Relaxed structures: amorphous In38Sn24Al21Hf17 oxide

A learned potential made each cell by melting and quenching, and DFT then relaxed it at 0 K.

A cell of the glass, with its volume free (Al8Hf6In14O63Sn9), relaxed in r2SCAN+rVV10:
100
Lattice="10.8132 0 0 0 10.8132 0 0 0 10.8132" pbc="T T T"
O 3.316 6.484 0.091
O 8.215 8.689 0.112
Sn 4.877 9.406 0.177
O 9.412 3.416 0.308
O 6.488 10.515 0.329
Sn 5.096 3.964 0.385
O 0.37 9.98 0.353
O 1.233 4.312 0.501
O 6.911 3.099 0.599
O 10.661 7.152 0.7
O 0.826 1.904 0.751
O 7.72 5.691 1.284
Sn 10.128 0.81 1.354
Hf 2.671 1.326 1.407
O 3.812 2.936 1.494
O 3.908 10.49 1.624
O 5.464 8.15 1.686
O 4.965 5.394 1.813
Al 3.407 6.535 1.904
O 2.63 8.225 2.033
Hf 8.283 3.691 2.142
In 7.491 9.559 2.083
Al 1.009 4.303 2.239
In 0.721 8.984 2.239
In 9.394 6.581 2.371
O 9.548 10.048 2.406
O 10.143 4.655 2.671
O 2.34 5.366 2.712
O 1.529 0.218 2.807
O 9.418 2.064 2.773
O 7.828 7.77 2.999
Hf 6.23 6.504 3.078
Hf 4.116 9.149 3.185
O 1.45 2.952 3.336
O 6.706 2.77 3.375
O 5.926 10.131 3.382
O 0.012 7.537 3.53
O 7.76 5.17 3.643
O 4.223 7.11 3.561
In 3.464 3.875 3.779
O 3.79 1.783 3.989
Al 2.305 0.815 4.337
In 5.786 1.141 4.309
O 5.219 4.951 4.496
In 10.51 2.473 4.655
O 3.253 10.139 4.718
Sn 6.946 3.994 5.037
O 6.044 7.331 5.054
O 2.323 7.508 5.33
O 8.609 2.961 5.406
Sn 0.322 7.41 5.465
O 1.187 1.25 5.559
Hf 4.068 6.533 5.633
O 2.961 4.788 5.712
O 6.861 0.351 5.885
O 9.087 7.778 5.968
O 0.506 9.22 6.2
O 6.021 2.897 6.476
O 0.041 3.334 6.637
O 7.724 5.22 6.633
Sn 7.255 7.173 6.595
In 2.601 9.454 6.6
O 9.778 0.855 6.75
O 0.227 5.881 6.667
In 9.36 9.685 6.822
In 7.969 1.789 7.051
Sn 1.658 4.479 7.23
O 3.909 7.978 7.215
Al 6.138 10.394 7.31
Al 0.602 1.615 7.407
O 5.392 6.098 7.364
O 7.103 8.931 7.409
O 4.43 10.73 7.429
O 2.248 2.631 7.688
In 9.478 4.781 7.718
O 1.679 0.057 7.94
In 5.992 4.195 8.104
In 3.697 1.501 8.496
O 2.742 5.637 8.457
O 7.045 0.475 8.587
O 7.967 3.309 8.636
O 8.717 6.634 8.945
O 9.322 9.738 8.912
O 10.768 1.994 9.047
O 0.279 4.654 9.032
Hf 4.185 6.974 8.97
O 0.922 8.065 9.156
O 4.839 2.978 9.411
O 5.764 8.087 9.704
O 3.391 8.934 9.75
Sn 1.673 9.966 9.679
O 5.66 5.415 9.844
Sn 9.864 8.092 9.888
Al 7.866 10.349 9.903
Al 8.167 2.552 10.241
In 1.391 6.08 10.206
O 2.911 0.72 10.309
Al 0.22 3.21 10.283
In 7.183 6.776 10.454
O 8.672 0.909 10.767

A cell of the glass, with its volume free (Al8Hf6In14O63Sn9), relaxed in r2SCAN+rVV10:
100
Lattice="10.6806 0 0 0 10.6806 0 0 0 10.6806" pbc="T T T"
O 10.085 0.68 0.217
Hf 4.696 4.205 0.398
O 5.52 0.398 0.605
O 3.509 9.044 0.608
Sn 3.47 0.438 0.813
O 0.053 5.928 0.795
Sn 7.442 7.202 0.762
O 9.206 8.319 0.765
In 8.36 10.208 1.021
O 5.465 6.327 1.051
Al 0.284 7.832 1.135
Al 1.843 5.461 1.229
O 4.011 2.345 1.327
In 10.406 2.538 1.391
O 6.252 3.656 1.479
O 1.023 9.552 1.513
O 1.616 1.566 1.777
O 2.059 7.101 1.825
O 7.874 1.267 2.003
O 3.435 4.701 1.989
O 9.047 3.915 2.136
O 7.103 8.8 2.217
Hf 5.903 1.753 2.291
O 1.057 4.17 2.266
Al 2.674 8.771 2.284
O 8.15 6.343 2.497
O 3.197 10.534 2.743
Hf 10.108 5.41 2.886
In 4.396 6.194 2.922
O 10.495 7.494 2.923
Sn 2.654 2.974 2.989
In 7.296 4.499 3.161
Hf 0.919 0.174 3.321
O 4.005 8.065 3.311
O 9.424 10.282 3.314
O 10.383 1.948 3.454
In 8.723 8.343 3.514
O 5.775 0.34 3.771
O 4.533 2.62 3.754
In 5.716 9.011 3.758
O 7.017 2.602 3.977
O 1.642 9.072 3.97
Sn 8.601 1.371 4.084
O 5.681 5.322 4.242
O 0.698 5.824 4.431
O 2.135 1.543 4.49
O 2.87 4.301 4.588
Al 0.874 7.626 4.562
O 8.845 5.079 4.764
In 4.041 0.653 4.977
O 7.264 8.236 5.011
Sn 4.789 3.934 5.414
O 10.021 8.054 5.444
O 0.036 0.237 5.474
O 4.815 9.318 5.73
O 2.046 7.265 5.934
O 8.636 2.29 5.994
Hf 1.725 5.215 5.998
Al 9.275 3.936 6.111
O 0.338 3.677 6.158
In 8.441 6.766 6.205
O 7.322 0.108 6.437
O 4.726 2.114 6.382
In 1.162 1.709 6.484
O 6.44 3.956 6.648
O 3.704 5.099 6.748
Sn 10.023 9.66 6.83
O 2.912 0.325 6.935
Sn 6.533 8.951 6.938
In 3.179 8.865 6.964
Sn 6.696 1.916 7.102
O 6.577 6.896 7.178
O 8.974 5.105 7.484
O 8.54 8.607 7.585
O 2.396 2.812 7.782
O 1.005 8.942 7.757
O 10.432 0.608 8.161
O 1.063 5.681 8.17
Al 3.7 1.532 8.274
In 6.849 5.157 8.35
O 5.16 9.208 8.425
O 5.45 0.991 8.517
O 7.727 2.811 8.615
Hf 3.17 4.544 8.598
Al 1.401 7.392 8.603
O 3.141 7.405 8.55
Sn 9.109 1.607 9.334
O 4.245 3.044 9.415
O 5.013 5.426 9.354
In 9.962 5.196 9.527
O 2.693 0.598 9.649
O 7.787 0.124 9.712
Al 6.047 10.368 9.665
In 0.908 10.142 9.903
O 10.178 3.199 10.033
O 8.014 5.845 10.018
In 4.591 7.676 10.032
O 0.757 8.029 10.08
O 6.491 8.562 10.328
O 2.615 5.059 10.419

A cell of the glass, with its volume free (Al8Hf7In14O65Sn9), relaxed in r2SCAN+rVV10:
103
Lattice="10.9607 0 0 0 10.9607 0 0 0 10.9607" pbc="T T T"
Al 5.003 0.042 0.072
O 5.325 1.81 0.11
O 0.279 5.666 0.314
O 3.136 6.546 0.599
In 7.502 9.185 0.603
In 0.718 1.865 0.734
In 9.55 4.576 1.216
O 9.284 10.25 1.179
O 0.652 9.059 1.258
O 4.065 10.1 1.265
Sn 4.486 5.271 1.492
O 6.327 6.002 1.571
O 6.523 10.959 1.582
O 7.666 3.204 1.693
O 2.788 4.008 1.675
O 2.206 1.121 1.841
Hf 8.257 1.135 1.98
In 1.595 5.769 1.972
O 10.19 1.81 2.342
In 2.23 10.077 2.266
O 6.583 8.584 2.52
O 9.309 7.58 2.839
Sn 10.196 9.341 2.81
O 0.009 4.544 2.923
In 3.305 2.454 2.99
Sn 5.251 10.072 2.959
O 4.968 3.9 3.084
O 8.555 5.191 3.095
O 3.54 6.213 3.108
Sn 7.332 6.862 3.118
O 4.677 1.01 3.54
O 0.871 6.993 3.495
O 8.733 10.493 3.625
In 7.005 3.792 3.66
O 3.567 9.254 3.714
O 7.553 1.78 3.832
O 0.821 9.781 3.911
In 10.956 2.757 4.091
Hf 10.131 6.132 4.25
O 6.131 5.827 4.445
O 1.893 2.081 4.592
Sn 4.199 5.215 4.704
In 2.142 8.165 4.734
O 6.059 10.385 4.874
O 8.347 6.826 5.086
Al 5.221 1.135 5.223
Hf 8.222 0.519 5.268
O 10.092 1.283 5.404
O 2.509 4.403 5.353
O 4.683 2.971 5.478
O 10.399 4.465 5.554
O 7.446 4.075 5.827
O 3.362 6.81 5.857
O 0.296 7.222 5.94
Al 7.043 6.07 6.096
O 3.872 0.761 6.3
O 6.633 1.466 6.324
Al 6.251 9.365 6.291
Hf 2.713 2.593 6.427
O 6.008 7.642 6.354
In 1.184 5.41 6.637
O 7.906 9.894 6.609
O 2.316 9.171 6.734
O 5.268 5.249 6.799
Al 10.881 0.83 6.955
Sn 5.98 3.286 7.1
Al 4.584 6.861 7.102
In 9.073 3.985 7.263
O 10.447 10.094 7.292
O 1.619 1.001 7.356
Sn 0.698 8.367 7.583
O 5.153 9.781 7.629
O 1.513 3.688 7.703
O 7.828 5.759 7.676
O 9.826 2.029 7.78
Hf 3.202 10.665 7.784
Al 8.793 9.353 8.041
O 4.203 2.877 8.057
O 1.67 6.621 8.307
O 10.19 5.265 8.494
O 9.988 8.065 8.647
O 7.193 3.165 8.693
O 7.444 8.199 8.658
O 4.519 7.457 8.769
Al 5.794 8.699 8.9
Sn 8.691 6.532 9.316
O 1.474 9.091 9.418
O 8.849 10.292 9.519
O 3.769 0.421 9.629
In 9.39 1.375 9.639
In 0.71 4.385 9.626
In 2.707 7.458 9.881
Sn 3.856 2.578 9.99
O 1.99 2.881 10.301
O 0.151 0.368 10.372
O 5.869 9.609 10.351
Hf 10.543 9.409 10.5
O 8.15 5.033 10.596
O 10.283 3.11 10.725
Hf 6.895 3.373 10.733
O 4.991 4.259 10.675
O 7.887 1.557 10.933
O 8.976 7.836 10.935

A cell of the glass, with its volume free (Al7Hf6In15O63Sn9), relaxed in r2SCAN+rVV10:
100
Lattice="10.8063 0 0 0 10.8063 0 0 0 10.8063" pbc="T T T"
O 3.864 0.496 0.157
In 9.215 1.555 0.317
Sn 0.497 4.462 0.262
Al 9.028 6.184 0.314
O 3.343 8.633 0.452
O 8.997 10.09 0.525
Sn 5.558 1.547 0.809
In 3.782 4.707 0.838
O 7.327 2.541 0.952
Al 4.587 7.487 0.963
O 2.156 3.29 1.104
O 10.601 6.203 1.196
O 0.719 9.072 1.208
O 9.98 3.327 1.305
O 6.145 8.099 1.419
O 7.99 5.357 1.458
O 6.326 0.074 1.92
O 1.917 0.83 1.926
Sn 2.476 9.713 1.97
O 4.134 6.318 2.214
O 9.267 1.159 2.399
O 8.807 7.862 2.389
O 4.472 2.023 2.538
Hf 8.115 3.592 2.462
Al 2.56 2.418 2.653
In 8.782 9.952 2.662
In 7.047 6.767 2.753
In 0.08 7.591 2.789
O 3.3 4.044 3.249
O 2.199 8.173 3.279
O 3.934 10.14 3.299
O 6.554 4.694 3.368
Al 10.344 1.857 3.536
O 1.164 2.46 3.747
O 10.594 9.57 3.745
Hf 5.627 0.326 3.838
In 2.791 6.032 3.848
O 6.84 2.206 3.956
O 7.31 9.973 4.048
Hf 5.089 3.444 4.068
O 9.443 3.367 4.085
O 0.624 6.239 4.333
O 6.566 7.33 4.725
In 3.347 9.022 5.048
O 9.949 1.105 5.103
O 4.5 1.815 5.173
In 0.53 3.521 5.442
O 4.695 4.834 5.473
O 5.26 9.787 5.536
O 3.205 7.057 5.634
Sn 10.39 10.049 5.64
In 8.124 2.413 5.723
O 2.037 4.829 5.837
Sn 7.091 9.097 5.841
Sn 6.302 5.908 6.075
O 9.033 8.687 6.129
O 7.773 4.633 6.16
O 2.587 10.611 6.161
Hf 1.025 6.649 6.341
O 7.648 0.295 6.385
O 1.006 8.667 6.387
O 1.473 2.2 6.753
Sn 3.411 1.562 6.878
O 9.886 3.124 7.01
Al 3.433 5.136 6.975
O 10.084 6.337 7.304
O 7.038 7.446 7.334
O 0.027 10.641 7.536
O 6.891 2.552 7.578
Al 1.706 9.955 7.584
O 3.779 3.438 7.671
O 5.007 5.811 7.724
O 4.921 0.579 7.919
O 2.199 6.145 7.94
In 8.904 4.68 8.02
In 9.191 8.069 8.202
Sn 7.28 0.713 8.294
Hf 0.133 1.758 8.26
O 2.356 0.663 8.629
O 2.789 8.946 8.562
In 5.563 3.653 8.703
O 8.017 9.699 8.775
O 8.964 1.694 9.061
O 7.111 4.989 9.101
Sn 6.197 6.784 9.145
Hf 4.213 10.183 9.333
O 0.082 8.426 9.447
O 5.516 8.655 9.506
O 0.867 3.037 9.622
In 1.969 7.359 9.663
O 9.78 5.132 9.87
O 6.305 0.427 10.061
O 8.067 7.339 10.093
O 0.233 0.538 10.255
O 4.834 6.243 10.514
O 4.797 3.172 10.61
In 2.061 1.552 10.66
Al 10.608 9.676 10.669
O 2.108 5.648 10.771
In 7.147 9.322 10.793

A cell of the glass, with its volume free (Al8Hf6In14O63Sn9), relaxed in r2SCAN+rVV10:
100
Lattice="10.7749 0 0 0 10.7749 0 0 0 10.7749" pbc="T T T"
O 6.895 4.109 0.239
Al 5.122 9.657 0.233
O 3.842 4.205 0.671
O 8.196 6.893 0.907
O 8.879 9.446 0.906
O 0.901 9.698 0.916
Al 8.197 5.076 0.953
O 5.277 6.222 0.96
In 10.091 2.824 1.236
O 1.07 3.804 1.476
O 7.406 1.328 1.627
Hf 10.195 7.909 1.611
O 1.385 7.401 1.829
O 10.373 0.892 1.908
Al 1.265 5.569 1.874
O 5.211 9.32 1.939
Al 4.363 5.15 2.167
In 6.451 7.535 2.188
O 8.558 3.844 2.251
O 10.324 5.998 2.545
In 8.608 10.577 2.648
O 2.715 1.122 2.841
O 2.765 5.48 2.839
Sn 1.091 10.561 2.804
O 5.496 4.01 3.077
Hf 6.924 2.397 3.231
O 7.572 6.006 3.283
O 10.297 9.139 3.308
O 2.622 9.252 3.319
Sn 4.192 10.507 3.385
O 7.46 8.923 3.461
O 5.032 6.516 3.55
O 5.554 1.106 3.754
Sn 9.255 4.996 3.962
O 8.493 1.318 4.081
Al 6.229 5.264 4.134
In 3.063 7.226 4.055
O 10.593 3.525 4.2
O 0.612 0.63 4.634
In 2.399 2.286 4.621
O 7.641 3.772 4.685
O 4.795 9.266 4.905
O 1.263 7.194 5.074
In 10.177 8.188 5.269
Sn 6.738 9.072 5.302
Hf 9.959 2.021 5.444
O 3.194 0.492 5.455
O 2.708 4.119 5.616
O 9.001 6.376 5.566
O 6.198 5.266 5.901
O 8.589 9.44 5.957
O 3.7 6.734 6.258
Al 7.11 3.423 6.361
Al 4.38 10.444 6.446
O 1.355 2.11 6.518
O 8.16 1.999 6.562
O 5.451 2.892 6.636
O 6.188 10.564 6.618
O 10.11 3.663 6.778
O 0.591 8.975 6.833
Hf 1.379 0.071 6.866
In 4.328 4.796 6.865
O 6.484 7.868 6.891
O 10.164 0.619 7.022
Sn 1.993 7.505 7.012
Sn 1.321 4.028 7.193
Sn 7.574 6.199 7.158
O 3.305 9.258 7.214
Hf 8.214 0.126 7.418
O 0.758 5.981 7.538
O 7.687 4.288 7.812
O 4.062 0.796 7.978
Al 5.421 1.903 8.07
In 4.761 7.91 8.266
O 3.027 4.196 8.478
O 5.555 5.937 8.481
O 8.724 6.828 8.612
O 6.955 1.223 8.665
In 9.288 3.21 8.687
O 1.361 0.016 8.895
O 2.828 7.292 8.88
O 8.95 9.977 9.01
O 0.568 3.695 9.09
O 5.213 2.97 9.429
In 10.588 5.945 9.41
Sn 3.152 0.523 9.77
O 6.068 8.673 9.883
In 8.173 8.306 9.966
O 9.298 1.825 10.247
Hf 5.273 4.834 10.152
Sn 2.136 3.797 10.43
O 10.564 7.809 10.351
O 3.477 9.418 10.419
In 10.398 10.738 10.364
O 9.42 4.612 10.536
In 6.746 1.906 10.593
O 2.138 1.847 10.72
In 1.992 7.978 10.68
O 5.018 0.611 10.75
O 1.549 5.743 10.763

A cell of the glass, with its volume free (Al8Hf7In14O65Sn9), relaxed in r2SCAN+rVV10:
103
Lattice="10.9351 0 0 0 10.9351 0 0 0 10.9351" pbc="T T T"
O 5.981 8.798 0.165
In 4.438 5.631 0.43
In 1.756 3.672 0.524
O 2.278 1.587 0.588
O 7.181 1.809 0.558
O 8.155 6.721 0.573
O 0.547 9.952 0.848
O 5.067 0.299 0.907
O 10.711 2.509 0.867
In 2.174 8.621 0.888
O 8.588 10.343 1.079
In 10.191 6.175 1.168
O 6.282 4.298 1.366
O 3.141 4.786 1.73
Hf 0.786 0.708 1.816
Al 7.26 5.765 1.827
O 5.645 6.679 1.85
Al 5.488 8.418 1.815
O 8.772 4.637 1.981
O 0.673 4.888 2.149
O 3.862 8.891 2.249
In 7.3 2.793 2.455
O 1.637 7.558 2.624
In 4.38 0.128 2.833
O 2.227 10.771 2.898
In 10.275 3.438 2.97
O 6.385 9.353 2.972
O 9.844 7.142 3.056
In 8.161 10.823 3.066
O 8.938 1.874 3.256
Hf 2.191 5.772 3.258
O 0.97 2.104 3.446
O 10.473 10.668 3.391
O 6.313 1.038 3.499
O 7.382 6.128 3.624
O 3.922 2.112 3.855
In 2.563 8.944 4.073
O 6.386 3.595 4.21
Al 9.043 6.088 4.229
In 10.026 8.742 4.391
O 3.914 5.101 4.498
Al 5.514 2.156 4.597
O 9.76 4.578 4.675
Sn 5.857 5.459 4.693
O 1.414 4.635 4.791
O 8.254 9.735 4.837
O 4.228 10.068 4.834
Hf 2.375 2.787 4.915
O 2.402 7.087 5.03
Hf 0.317 0.659 5.065
In 6.26 9.169 5.099
O 0.88 9.385 5.341
O 9.238 7.148 5.644
O 2.245 0.886 5.706
O 5.634 7.259 5.732
O 0.283 2.551 5.894
Al 10.874 4.295 6.082
O 5.245 1.715 6.264
Sn 2.821 5.697 6.353
O 6.666 5.07 6.473
O 10.216 10.83 6.545
Sn 3.9 0.175 6.646
O 3.089 3.561 6.617
O 5.867 10.255 6.902
O 8.257 1.867 6.965
O 1.08 5.209 7.24
O 9.608 4.897 7.259
Al 9.217 6.631 7.314
Al 5.941 6.491 7.385
In 0.821 9.071 7.468
O 2.958 9.62 7.514
In 7.913 3.839 7.576
O 4.369 5.534 7.626
Sn 6.605 0.994 7.757
O 7.654 6.682 8.139
Sn 9.787 0.851 8.19
O 2.222 7.357 8.157
O 10.512 7.415 8.192
O 3.446 1.519 8.369
O 6.06 3.023 8.419
Hf 3.958 3.55 8.452
O 5.485 7.835 8.54
O 10.691 2.357 8.969
O 10.879 10.238 8.983
Sn 0.952 6.079 9.124
Sn 3.701 8.458 9.055
O 8.061 0.601 9.197
O 5.556 0.302 9.351
O 8.376 3.704 9.735
O 2.548 4.612 9.656
O 8.125 9.05 9.728
O 5.987 5.495 9.974
Sn 7.019 7.408 9.962
Sn 3.821 0.88 10.346
Al 9.998 3.247 10.277
O 3.039 9.913 10.26
O 4.47 2.937 10.419
O 10.885 4.812 10.391
Hf 6.52 3.395 10.477
In 9.985 9.204 10.576
O 3.341 7.267 10.668
O 0.408 7.415 10.781
Hf 6.984 10.688 10.827
